Relaxed structures from a DFT study of these cases:
- Si vacancy in HfSi (Pnma)
- Hf vacancy in HfSi (Pnma)
- interstitial Si in HfSi (Pnma)
- interstitial Hf in HfSi (Pnma)
- Hf on Si's site in HfSi (Pnma)
- Si on Hf's site in HfSi (Pnma)

They can include metastable forms and reference structures, such as a clean host or a free molecule. Learned potentials proposed many of the starting structures, and made any amorphous part.

A periodic cell (97 Hf and 96 Si atoms), relaxed in r2SCAN:
193
Lattice="0 -11.3118 10.4534 0 11.3118 10.4534 -13.738 0 -10.4534" pbc="T T T"
Hf -12.534 0.943 -8.54
Si -13.47 -2.854 -5.951
Si -13.354 0.943 -5.984
Hf -11.553 -1.079 -5.867
Hf -11.553 2.964 -5.867
Si -7.124 -0.995 -4.502
Hf -9.001 0.943 -4.344
Hf -12.551 -6.596 -3.276
Si -10.605 -4.723 -3.346
Hf -12.541 -2.837 -3.271
Si -10.591 -0.961 -3.316
Hf -12.509 0.943 -3.267
Hf -5.667 0.943 -3.283
Si -10.591 2.846 -3.316
Hf -12.541 4.722 -3.271
Si -10.009 -2.834 -1.882
Hf -8.07 -0.949 -1.948
Hf -8.07 2.834 -1.948
Si -10.009 4.719 -1.882
Si -10.026 0.943 -1.829
Hf -11.547 -8.46 -0.707
Si -13.463 -6.588 -0.733
Hf -11.522 -4.708 -0.668
Si -13.449 -2.827 -0.731
Si -6.571 -2.83 -0.718
Hf -4.638 -0.94 -0.657
Si -13.439 0.943 -0.73
Si -6.57 0.943 -0.73
Hf -4.638 2.826 -0.657
Si -13.449 4.712 -0.731
Hf -11.522 6.593 -0.668
Si -13.463 8.473 -0.733
Hf -11.515 -0.953 -0.649
Hf -11.515 2.838 -0.649
Hf -9.117 -6.558 0.633
Hf -2.226 0.943 0.65
Si -7.155 -4.705 0.73
Hf -9.089 -2.818 0.656
Si -7.154 -0.939 0.729
Si -0.298 -0.95 0.717
Hf -9.085 0.943 0.673
Si -7.154 2.824 0.729
Hf -9.089 4.703 0.656
Si -7.155 6.59 0.73
Si -10.632 -8.418 1.899
Hf -12.563 -6.554 1.946
Si -10.614 -4.667 1.872
Si -3.719 -4.696 1.895
Si -10.601 -0.938 1.88
Si -3.719 -0.937 1.886
Hf -12.538 0.943 1.949
Si -10.601 2.823 1.88
Si -3.719 2.822 1.886
Si -10.614 6.552 1.872
Hf -12.563 8.439 1.946
Si -10.632 10.303 1.899
Hf -5.635 -6.57 1.955
Hf -12.547 -2.817 1.956
Hf -5.655 -2.817 1.961
Hf -5.654 0.943 1.956
Hf -12.547 4.702 1.956
Hf -5.655 4.702 1.961
Hf -8.064 -8.128 3.283
Si -10.083 -6.483 3.324
Hf -8.074 -4.671 3.273
Si -10.014 -2.798 3.338
Si -3.122 -2.809 3.337
Hf -8.071 -0.933 3.267
Hf -1.191 -0.929 3.273
Si -10.017 0.943 3.332
Si -3.128 0.943 3.339
Hf -8.071 2.818 3.267
Hf -1.191 2.814 3.273
Si -10.014 4.684 3.338
Si -3.122 4.694 3.337
Hf -8.074 6.556 3.273
Si -10.083 8.369 3.324
Hf -8.064 10.013 3.283
Hf -9.912 -10.369 3.508
Si -13.47 -6.572 4.502
Si -6.491 -6.508 4.539
Si -13.459 -2.825 4.502
Si -6.562 -2.803 4.505
Si -13.455 0.943 4.49
Si -6.568 0.943 4.495
Si -13.459 4.71 4.502
Si -6.562 4.689 4.505
Si -6.491 8.393 4.539
Hf -4.638 -8.506 4.556
Hf -11.532 -4.663 4.572
Hf -4.606 -4.667 4.583
Hf -11.529 -0.937 4.551
Hf -4.632 -0.931 4.574
Hf -11.529 2.822 4.551
Hf -4.632 2.817 4.574
Hf -11.532 6.549 4.572
Hf -4.606 6.552 4.583
Hf -9.082 -6.56 5.882
Hf -2.233 -6.59 5.894
Hf -9.098 -2.824 5.871
Hf -2.227 -2.814 5.891
Si -0.292 -0.926 5.949
Hf -9.109 0.943 5.852
Hf -2.229 0.943 5.884
Si -0.292 2.811 5.949
Hf -9.098 4.709 5.871
Hf -2.227 4.699 5.891
Hf -9.082 8.446 5.882
Si -7.124 -8.431 5.952
Si -7.148 -4.679 5.968
Si -0.309 -4.713 5.956
Si -7.169 -0.934 5.955
Si -7.169 2.819 5.955
Si -7.148 6.565 5.968
Si -0.309 6.598 5.956
Si -3.737 -8.481 7.11
Si -10.605 -4.704 7.107
Si -3.725 -4.698 7.124
Si -10.622 -0.957 7.064
Si -3.728 -0.935 7.121
Hf -12.557 0.943 7.15
Si -10.622 2.842 7.064
Si -3.728 2.821 7.121
Si -3.725 6.584 7.124
Si -3.737 10.366 7.11
Hf -5.649 -6.573 7.205
Hf -12.551 -2.831 7.177
Hf -5.659 -2.812 7.189
Hf -5.659 0.943 7.175
Hf -5.659 4.697 7.189
Hf -5.649 8.458 7.205
Si -10.081 0.943 8.424
Hf -1.22 -8.483 8.487
Hf -8.077 -4.712 8.498
Hf -1.215 -4.707 8.496
Si -10.022 -2.837 8.548
Hf -8.1 -0.934 8.495
Hf -1.205 -0.94 8.498
Hf -8.1 2.819 8.495
Hf -1.205 2.825 8.498
Si -10.022 4.722 8.548
Hf -8.077 6.597 8.498
Hf -1.215 6.592 8.496
Si -3.149 -10.369 8.561
Si -3.141 -6.595 8.57
Si -3.142 -2.82 8.574
Si -3.141 0.943 8.569
Si -3.142 4.706 8.574
Si -3.141 8.48 8.57
Si -6.571 -6.596 9.735
Si -6.577 -2.836 9.721
Hf -11.547 -0.966 9.746
Si -13.46 0.943 9.707
Si -6.588 0.943 9.691
Si -6.577 4.721 9.721
Hf -4.634 -4.716 9.804
Hf -4.651 -0.939 9.818
Hf -4.651 2.824 9.818
Hf -4.634 6.601 9.804
Hf -9.396 0.943 10.888
Hf -2.228 -6.601 11.109
Hf -9.117 -2.868 11.086
Hf -2.219 -2.848 11.108
Hf -2.218 0.943 11.112
Hf -2.219 4.734 11.108
Hf -2.228 8.487 11.109
Si -0.298 -8.477 11.17
Si -0.305 -4.704 11.17
Si -7.177 -0.936 11.164
Si -0.297 -0.943 11.171
Si -7.177 2.821 11.164
Si -0.297 2.828 11.171
Si -0.305 6.59 11.17
Si -3.719 -4.731 12.349
Hf -5.635 -2.857 12.409
Si -3.65 -1.004 12.351
Hf -5.361 0.943 12.383
Si -3.65 2.889 12.351
Si -7.754 0.943 12.701
Hf -1.212 -4.707 13.721
Hf -1.187 -0.959 13.721
Hf -1.187 2.844 13.721
Hf -1.212 6.592 13.721
Si -3.137 -2.848 13.814
Si -3.067 0.943 13.813
Si -3.137 4.733 13.814
Si -6.692 0.943 14.893
Hf -4.638 -0.921 15.009
Hf -2.233 -2.836 16.347
Hf -2.227 0.943 16.349
Si -0.309 -0.947 16.398
Si -0.309 2.832 16.398
Hf -1.22 -0.943 18.941

A periodic cell (97 Hf and 96 Si atoms), relaxed in r2SCAN:
193
Lattice="0 -11.3118 10.4534 0 11.3118 10.4534 -13.738 0 -10.4534" pbc="T T T"
Hf -12.663 0.943 -8.384
Si -13.458 -2.833 -5.946
Hf -11.534 -0.949 -5.881
Si -13.483 0.943 -5.881
Hf -11.534 2.834 -5.881
Hf -9.084 0.943 -4.551
Si -7.15 -0.93 -4.502
Si -10.593 -4.654 -3.36
Hf -12.527 -6.547 -3.274
Hf -12.547 -2.809 -3.265
Si -10.605 -0.929 -3.343
Hf -12.549 0.943 -3.253
Hf -5.64 0.943 -3.275
Si -10.605 2.815 -3.343
Hf -12.547 4.694 -3.265
Hf -8.06 -0.928 -1.963
Hf -8.06 2.813 -1.963
Si -10.005 -2.783 -1.891
Si -10.006 0.943 -1.88
Si -10.005 4.668 -1.891
Hf -11.576 -8.093 -0.709
Si -13.545 -6.474 -0.732
Hf -11.526 -4.653 -0.667
Si -13.466 -2.791 -0.725
Si -6.544 -2.794 -0.728
Hf -11.521 -0.928 -0.657
Hf -4.614 -0.932 -0.662
Si -13.463 0.943 -0.723
Si -6.551 0.943 -0.736
Hf -11.521 2.813 -0.657
Hf -4.614 2.817 -0.662
Si -13.466 4.676 -0.725
Hf -11.526 6.538 -0.667
Si -13.545 8.359 -0.732
Hf -9.075 -6.548 0.65
Hf -9.091 -2.809 0.643
Hf -9.089 0.943 0.648
Hf -9.091 4.694 0.643
Si -7.143 -4.67 0.729
Si -0.312 -1.003 0.724
Si -7.149 -0.933 0.715
Hf -2.192 0.943 0.658
Si -7.149 2.818 0.715
Si -7.143 6.556 0.729
Si -10.616 -8.454 1.902
Si -10.599 -4.691 1.876
Si -3.722 -4.715 1.898
Si -10.6 -0.935 1.873
Si -3.714 -0.938 1.884
Hf -5.649 0.943 1.947
Si -10.6 2.821 1.873
Si -3.714 2.823 1.884
Si -10.599 6.576 1.876
Si -10.616 10.339 1.902
Hf -12.56 -6.556 1.963
Hf -5.646 -6.566 1.975
Hf -12.539 -2.811 1.956
Hf -5.645 -2.815 1.951
Hf -12.539 0.943 1.952
Hf -12.539 4.696 1.956
Hf -5.645 4.701 1.951
Hf -12.56 8.441 1.963
Hf -8.071 -0.949 3.248
Hf -8.071 2.834 3.248
Hf -8.08 -8.467 3.271
Si -10.016 -6.588 3.342
Hf -8.072 -4.713 3.26
Si -10.011 -2.831 3.318
Si -3.141 -2.832 3.34
Hf -1.216 -0.953 3.283
Si -10.018 0.943 3.315
Si -3.137 0.943 3.337
Hf -1.216 2.839 3.283
Si -10.011 4.716 3.318
Si -3.141 4.717 3.34
Hf -8.072 6.598 3.26
Si -10.016 8.473 3.342
Si -10.031 -10.369 3.419
Si -13.458 -6.594 4.507
Si -6.566 -6.602 4.499
Si -13.441 -2.826 4.5
Si -6.562 -2.844 4.477
Si -13.42 0.943 4.505
Si -6.571 0.943 4.479
Si -13.441 4.711 4.5
Si -6.562 4.729 4.477
Si -6.566 8.487 4.499
Hf -4.635 -8.489 4.569
Hf -11.518 -4.716 4.561
Hf -4.628 -4.723 4.568
Hf -11.5 -0.958 4.56
Hf -4.641 -0.944 4.556
Hf -11.5 2.844 4.56
Hf -4.641 2.829 4.556
Hf -11.518 6.602 4.561
Hf -4.628 6.608 4.568
Hf -9.09 -2.891 5.838
Hf -9.11 0.943 5.812
Hf -9.09 4.776 5.838
Hf -9.085 -6.625 5.876
Hf -2.215 -6.605 5.884
Si -7.147 -4.743 5.94
Hf -2.245 -2.822 5.885
Si -7.165 -0.972 5.894
Hf -2.247 0.943 5.886
Si -7.165 2.857 5.894
Hf -2.245 4.707 5.885
Si -7.147 6.629 5.94
Hf -9.085 8.51 5.876
Si -7.15 -8.496 5.952
Si -0.306 -4.7 5.953
Si -0.318 -0.945 5.973
Si -0.318 2.831 5.973
Si -0.306 6.585 5.953
Si -3.702 -8.492 7.111
Si -10.593 -4.773 7.093
Si -3.722 -4.725 7.112
Si -10.53 -0.983 7.14
Si -3.76 -0.937 7.106
Si -3.76 2.822 7.106
Si -10.53 2.869 7.14
Si -3.722 6.611 7.112
Si -3.702 10.378 7.111
Hf -5.644 -6.619 7.178
Hf -12.527 -2.88 7.179
Hf -5.656 -2.863 7.168
Hf -12.476 0.943 7.193
Hf -5.724 0.943 7.161
Hf -5.656 4.748 7.168
Hf -5.644 8.505 7.178
Hf -7.937 -1.241 8.426
Hf -7.937 3.127 8.426
Hf -1.167 -8.474 8.506
Hf -8.041 -4.789 8.484
Hf -1.236 -4.653 8.486
Si -9.965 -2.967 8.516
Hf -1.236 -0.928 8.502
Hf -1.236 2.813 8.502
Si -9.965 4.852 8.516
Hf -1.236 6.539 8.486
Hf -8.041 6.675 8.484
Si -3.097 -10.369 8.565
Si -3.117 -6.607 8.554
Si -3.171 -2.812 8.568
Si -3.179 0.943 8.559
Si -3.171 4.698 8.568
Si -3.117 8.492 8.554
Hf -9.601 0.943 8.658
Si -6.714 0.943 9.648
Si -6.544 -6.632 9.725
Hf -11.576 -1.333 9.745
Si -13.425 0.943 9.741
Hf -4.607 -4.75 9.8
Si -6.504 -2.93 9.75
Hf -4.676 -0.927 9.784
Hf -4.676 2.812 9.784
Si -6.504 4.815 9.75
Hf -4.607 6.635 9.8
Si -11.201 0.943 10.494
Hf -2.246 -6.579 11.115
Hf -9.075 -2.879 11.103
Hf -2.248 -2.812 11.11
Hf -2.253 0.943 11.103
Hf -2.248 4.697 11.11
Hf -2.246 8.464 11.115
Si -0.312 -8.424 11.178
Si -0.324 -4.665 11.194
Si -7.102 -1.031 11.157
Si -0.313 -0.931 11.186
Si -0.313 2.817 11.186
Si -7.102 2.916 11.157
Si -0.324 6.55 11.194
Hf -8.843 0.943 11.394
Si -3.745 -0.94 12.341
Si -3.745 2.825 12.341
Si -3.722 -4.712 12.351
Hf -5.646 -2.861 12.428
Hf -5.685 0.943 12.374
Hf -1.215 -4.704 13.734
Hf -8.08 -0.959 13.724
Hf -1.207 -0.933 13.731
Hf -1.207 2.818 13.731
Hf -1.215 6.589 13.734
Si -3.134 -2.819 13.796
Si -3.144 0.943 13.79
Si -3.134 4.704 13.796
Si -6.572 0.943 14.94
Hf -4.635 -0.937 15.022
Hf -2.215 -2.822 16.337
Hf -2.198 0.943 16.336
Si -0.259 -0.944 16.417
Si -0.259 2.829 16.417
Hf -1.167 -0.952 18.96

A periodic cell (96 Hf and 97 Si atoms), relaxed in r2SCAN:
193
Lattice="0 -11.3118 10.4534 0 11.3118 10.4534 -13.738 0 -10.4534" pbc="T T T"
Hf -12.817 0.943 -8.328
Si -13.45 -2.831 -5.947
Hf -11.528 -0.929 -5.9
Hf -11.528 2.814 -5.9
Si -13.5 0.943 -5.834
Hf -9.1 0.943 -4.575
Si -7.165 -0.937 -4.512
Si -10.588 -4.692 -3.353
Hf -12.527 -6.573 -3.268
Hf -12.533 -2.827 -3.265
Si -10.606 -0.937 -3.348
Hf -5.66 0.943 -3.276
Si -10.606 2.822 -3.348
Hf -12.533 4.712 -3.265
Hf -12.543 0.943 -3.247
Hf -8.07 -0.934 -1.965
Hf -8.07 2.82 -1.965
Si -10.004 -2.811 -1.892
Si -10.007 0.943 -1.887
Si -10.004 4.696 -1.892
Hf -11.57 -8.192 -0.725
Si -13.531 -6.51 -0.728
Hf -11.512 -4.697 -0.663
Si -13.446 -2.813 -0.723
Si -6.564 -2.814 -0.73
Hf -11.507 -0.939 -0.653
Hf -4.634 -0.939 -0.66
Si -13.446 0.943 -0.712
Si -6.569 0.943 -0.73
Hf -11.507 2.825 -0.653
Hf -4.634 2.824 -0.66
Si -13.446 4.698 -0.723
Hf -11.512 6.582 -0.663
Si -13.531 8.396 -0.728
Hf -9.074 -6.584 0.652
Si -7.154 -4.697 0.719
Hf -9.096 -2.823 0.651
Si -0.343 -0.996 0.726
Si -7.163 -0.939 0.723
Hf -9.097 0.943 0.655
Hf -2.23 0.943 0.653
Si -7.163 2.824 0.723
Hf -9.096 4.709 0.651
Si -7.154 6.583 0.719
Si -10.61 -8.498 1.873
Si -10.594 -4.713 1.882
Si -3.731 -4.717 1.894
Si -10.596 -0.941 1.888
Si -3.732 -0.941 1.889
Si -10.596 2.826 1.888
Si -3.732 2.826 1.889
Si -10.594 6.599 1.882
Si -10.61 10.384 1.873
Hf -12.552 -6.585 1.958
Hf -5.647 -6.576 1.958
Hf -12.529 -2.827 1.96
Hf -5.663 -2.823 1.955
Hf -12.529 0.943 1.964
Hf -5.669 0.943 1.956
Hf -12.529 4.713 1.96
Hf -5.663 4.708 1.955
Hf -12.552 8.47 1.958
Hf -8.075 -8.488 3.238
Si -10.014 -10.369 3.344
Si -10.011 -6.597 3.333
Hf -8.071 -4.712 3.261
Si -10.008 -2.83 3.332
Si -3.154 -2.836 3.343
Hf -1.239 -0.96 3.299
Hf -8.074 -0.943 3.268
Si -10.006 0.943 3.343
Si -3.153 0.943 3.346
Hf -8.074 2.828 3.268
Hf -1.239 2.845 3.299
Si -10.008 4.716 3.332
Si -3.154 4.722 3.343
Hf -8.071 6.597 3.261
Si -10.011 8.482 3.333
Si -13.45 -6.596 4.506
Si -6.576 -6.604 4.491
Si -13.437 -2.83 4.503
Si -6.574 -2.832 4.493
Si -13.43 0.943 4.51
Si -6.578 0.943 4.496
Si -13.437 4.715 4.503
Si -6.574 4.717 4.493
Si -6.576 8.489 4.491
Hf -4.638 -8.486 4.568
Hf -11.51 -4.718 4.566
Hf -4.644 -4.719 4.569
Hf -11.501 -0.946 4.573
Hf -4.647 -0.943 4.572
Hf -11.501 2.832 4.573
Hf -4.647 2.829 4.572
Hf -11.51 6.603 4.566
Hf -4.644 6.605 4.569
Si -7.165 -8.489 5.942
Hf -9.097 -6.609 5.875
Hf -2.223 -6.602 5.888
Si -7.162 -4.722 5.944
Hf -9.089 -2.837 5.867
Hf -2.241 -2.834 5.884
Hf -9.097 0.943 5.884
Hf -2.242 0.943 5.901
Hf -9.089 4.723 5.867
Hf -2.241 4.72 5.884
Si -7.162 6.607 5.944
Hf -9.097 8.494 5.875
Si -0.298 -4.708 5.955
Si -0.312 -0.958 5.988
Si -7.163 -0.945 5.951
Si -7.163 2.83 5.951
Si -0.312 2.843 5.988
Si -0.298 6.593 5.955
Si -3.724 -8.488 7.111
Si -10.588 -4.734 7.101
Si -3.734 -4.722 7.11
Si -10.584 -0.961 7.114
Si -3.731 -0.948 7.116
Si -10.584 2.846 7.114
Si -3.731 2.833 7.116
Si -3.734 6.607 7.11
Si -3.724 10.373 7.111
Hf -5.661 -6.608 7.176
Hf -12.527 -2.853 7.185
Hf -5.659 -2.836 7.17
Hf -12.514 0.943 7.2
Hf -5.649 0.943 7.162
Hf -5.659 4.721 7.17
Hf -5.661 8.494 7.176
Hf -1.193 -8.482 8.504
Hf -8.051 -4.746 8.485
Hf -1.224 -4.678 8.489
Si -9.945 -2.89 8.535
Hf -8.05 -0.938 8.501
Hf -1.213 -0.94 8.513
Hf -8.05 2.823 8.501
Hf -1.213 2.825 8.513
Si -9.945 4.775 8.535
Hf -8.051 6.631 8.485
Hf -1.224 6.563 8.489
Si -3.126 -10.369 8.564
Si -3.137 -6.602 8.559
Si -3.146 -2.831 8.561
Si -10.025 0.943 8.597
Si -3.138 0.943 8.57
Si -3.146 4.716 8.561
Si -3.137 8.487 8.559
Si -6.564 -6.613 9.724
Si -6.556 -2.854 9.707
Hf -11.57 -1.234 9.729
Si -13.425 0.943 9.75
Si -6.487 0.943 9.7
Si -6.556 4.739 9.707
Hf -4.633 -4.722 9.794
Hf -4.608 -0.959 9.796
Hf -4.608 2.844 9.796
Hf -4.633 6.607 9.794
Si -11.184 0.943 10.792
Hf -2.257 -6.577 11.115
Hf -9.074 -2.843 11.105
Hf -2.234 -2.824 11.111
Hf -8.785 0.943 11.104
Hf -2.228 0.943 11.117
Hf -2.234 4.709 11.111
Hf -2.257 8.462 11.115
Si -0.343 -8.43 11.179
Si -0.313 -4.685 11.195
Si -7.075 -1.005 11.162
Si -0.294 -0.941 11.192
Si -0.294 2.826 11.192
Si -7.075 2.89 11.162
Si -0.313 6.57 11.195
Si -3.731 -4.71 12.348
Hf -5.647 -2.851 12.411
Si -3.72 -0.945 12.35
Hf -5.643 0.943 12.405
Si -3.72 2.831 12.35
Hf -1.213 -4.709 13.734
Hf -8.075 -0.939 13.691
Hf -1.198 -0.941 13.735
Hf -1.198 2.826 13.735
Hf -1.213 6.594 13.734
Si -3.135 -2.825 13.8
Si -3.132 0.943 13.799
Si -3.135 4.71 13.8
Si -6.573 0.943 14.945
Hf -4.638 -0.941 15.022
Hf -2.223 -2.825 16.342
Hf -2.216 0.943 16.342
Si -0.278 -0.945 16.415
Si -0.278 2.83 16.415
Hf -1.193 -0.944 18.958

A periodic cell (95 Hf and 96 Si atoms), relaxed in r2SCAN:
191
Lattice="0 -11.3118 10.4534 0 11.3118 10.4534 -13.738 0 -10.4534" pbc="T T T"
Si -13.443 -2.815 -5.964
Si -13.427 0.943 -5.998
Hf -11.502 -0.942 -5.867
Hf -11.502 2.828 -5.867
Hf -9.088 0.943 -4.569
Si -7.159 -0.942 -4.5
Hf -12.537 -6.599 -3.263
Si -10.6 -4.714 -3.34
Hf -12.533 -2.822 -3.273
Si -10.597 -0.938 -3.338
Hf -12.54 0.943 -3.257
Hf -5.66 0.943 -3.268
Si -10.597 2.824 -3.338
Hf -12.533 4.708 -3.273
Hf -8.077 -0.944 -1.956
Hf -8.077 2.83 -1.956
Si -10.012 -2.832 -1.884
Si -10.01 0.943 -1.882
Si -10.012 4.718 -1.884
Hf -11.507 -8.482 -0.665
Si -13.464 -6.622 -0.708
Hf -11.516 -4.726 -0.655
Si -13.443 -2.832 -0.726
Si -6.576 -2.829 -0.726
Hf -11.51 -0.946 -0.655
Hf -4.641 -0.942 -0.661
Si -13.442 0.943 -0.718
Si -6.578 0.943 -0.728
Hf -11.51 2.831 -0.655
Hf -4.641 2.827 -0.661
Si -13.443 4.717 -0.726
Hf -11.516 6.612 -0.655
Si -13.464 8.507 -0.708
Hf -2.25 0.943 0.65
Hf -9.096 -6.609 0.667
Si -7.167 -4.719 0.728
Hf -9.099 -2.83 0.658
Si -7.165 -0.944 0.726
Hf -9.1 0.943 0.659
Si -7.165 2.829 0.726
Hf -9.099 4.715 0.658
Si -7.167 6.604 0.728
Si -0.22 -0.869 0.779
Si -10.686 -8.55 1.909
Si -10.591 -4.72 1.888
Si -3.727 -4.708 1.881
Si -10.6 -0.945 1.888
Si -3.735 -0.944 1.885
Si -10.6 2.83 1.888
Si -3.735 2.83 1.885
Si -10.591 6.605 1.888
Si -10.686 10.435 1.909
Hf -12.528 -6.601 1.954
Hf -5.66 -6.598 1.956
Hf -12.531 -2.835 1.954
Hf -5.666 -2.829 1.957
Hf -12.531 0.943 1.957
Hf -5.666 0.943 1.954
Hf -12.531 4.721 1.954
Hf -5.666 4.714 1.957
Hf -12.528 8.487 1.954
Si -10.035 -10.369 3.346
Hf -8.061 -8.492 3.271
Si -10.009 -6.623 3.316
Hf -8.075 -4.718 3.273
Si -10.011 -2.834 3.341
Si -3.143 -2.826 3.337
Hf -8.078 -0.946 3.272
Hf -1.231 -0.936 3.28
Si -10.011 0.943 3.341
Si -3.147 0.943 3.333
Hf -8.078 2.831 3.272
Hf -1.231 2.821 3.28
Si -10.011 4.719 3.341
Si -3.143 4.711 3.337
Hf -8.075 6.603 3.273
Si -10.009 8.508 3.316
Si -13.443 -6.611 4.489
Si -6.573 -6.602 4.499
Si -13.44 -2.834 4.501
Si -6.577 -2.83 4.501
Si -13.444 0.943 4.499
Si -6.577 0.943 4.501
Si -13.44 4.72 4.501
Si -6.577 4.715 4.501
Si -6.573 8.487 4.499
Hf -4.635 -8.48 4.569
Hf -11.508 -4.729 4.567
Hf -4.641 -4.712 4.568
Hf -11.51 -0.946 4.57
Hf -4.642 -0.944 4.568
Hf -11.51 2.831 4.57
Hf -4.642 2.829 4.568
Hf -11.508 6.614 4.567
Hf -4.641 6.598 4.568
Hf -9.103 -6.605 5.878
Hf -2.226 -6.594 5.882
Hf -9.098 -2.831 5.884
Hf -2.224 -2.818 5.879
Hf -9.097 0.943 5.884
Hf -2.231 0.943 5.893
Hf -9.098 4.717 5.884
Hf -2.224 4.703 5.879
Hf -9.103 8.49 5.878
Si -7.159 -8.484 5.953
Si -7.167 -4.716 5.954
Si -0.291 -4.705 5.951
Si -7.164 -0.944 5.952
Si -0.291 -0.923 5.957
Si -7.164 2.829 5.952
Si -0.291 2.809 5.957
Si -7.167 6.602 5.954
Si -0.291 6.59 5.951
Si -3.725 -8.483 7.112
Si -10.6 -4.712 7.113
Si -3.727 -4.711 7.111
Si -10.599 -0.94 7.114
Si -3.731 -0.942 7.114
Si -10.599 2.826 7.114
Si -3.731 2.827 7.114
Si -3.727 6.596 7.111
Si -3.725 10.368 7.112
Hf -5.662 -6.598 7.182
Hf -12.537 -2.828 7.19
Hf -5.664 -2.829 7.182
Hf -12.539 0.943 7.178
Hf -5.664 0.943 7.183
Hf -5.664 4.715 7.182
Hf -5.662 8.483 7.182
Hf -1.212 -8.494 8.497
Hf -8.077 -4.711 8.499
Hf -1.205 -4.714 8.497
Hf -8.074 -0.942 8.498
Hf -1.209 -0.941 8.506
Hf -8.074 2.827 8.498
Hf -1.209 2.827 8.506
Hf -8.077 6.597 8.499
Hf -1.205 6.599 8.497
Si -3.139 -10.369 8.564
Si -3.137 -6.598 8.564
Si -10.011 -2.824 8.572
Si -3.14 -2.828 8.564
Si -10.005 0.943 8.576
Si -3.143 0.943 8.57
Si -10.011 4.709 8.572
Si -3.14 4.714 8.564
Si -3.137 8.484 8.564
Si -6.576 -6.597 9.728
Si -6.576 -2.827 9.728
Si -13.425 0.943 9.742
Si -6.574 0.943 9.731
Si -6.576 4.713 9.728
Hf -4.64 -4.714 9.794
Hf -11.507 -0.945 9.789
Hf -4.64 -0.943 9.796
Hf -4.64 2.829 9.796
Hf -4.64 6.599 9.794
Hf -2.224 -6.611 11.104
Hf -9.096 -2.817 11.12
Hf -2.228 -2.832 11.109
Hf -9.079 0.943 11.111
Hf -2.225 0.943 11.112
Hf -2.228 4.717 11.109
Hf -2.224 8.496 11.104
Si -0.22 -8.558 11.232
Si -0.298 -4.722 11.178
Si -7.164 -0.942 11.183
Si -0.293 -0.946 11.183
Si -7.164 2.828 11.183
Si -0.293 2.831 11.183
Si -0.298 6.608 11.178
Si -3.727 -4.719 12.335
Si -3.725 -0.944 12.341
Si -3.725 2.829 12.341
Hf -5.66 -2.828 12.409
Hf -5.664 0.943 12.41
Hf -1.207 -4.721 13.724
Hf -8.061 -0.934 13.725
Hf -1.204 -0.947 13.725
Hf -1.204 2.833 13.725
Hf -1.207 6.606 13.724
Si -3.138 -2.833 13.791
Si -3.138 0.943 13.794
Si -3.138 4.718 13.791
Hf -4.635 -0.946 15.022
Si -6.561 0.943 14.955
Hf -2.226 -2.833 16.335
Hf -2.228 0.943 16.333
Si -0.296 -0.945 16.407
Si -0.296 2.831 16.407
Hf -1.212 -0.933 18.95
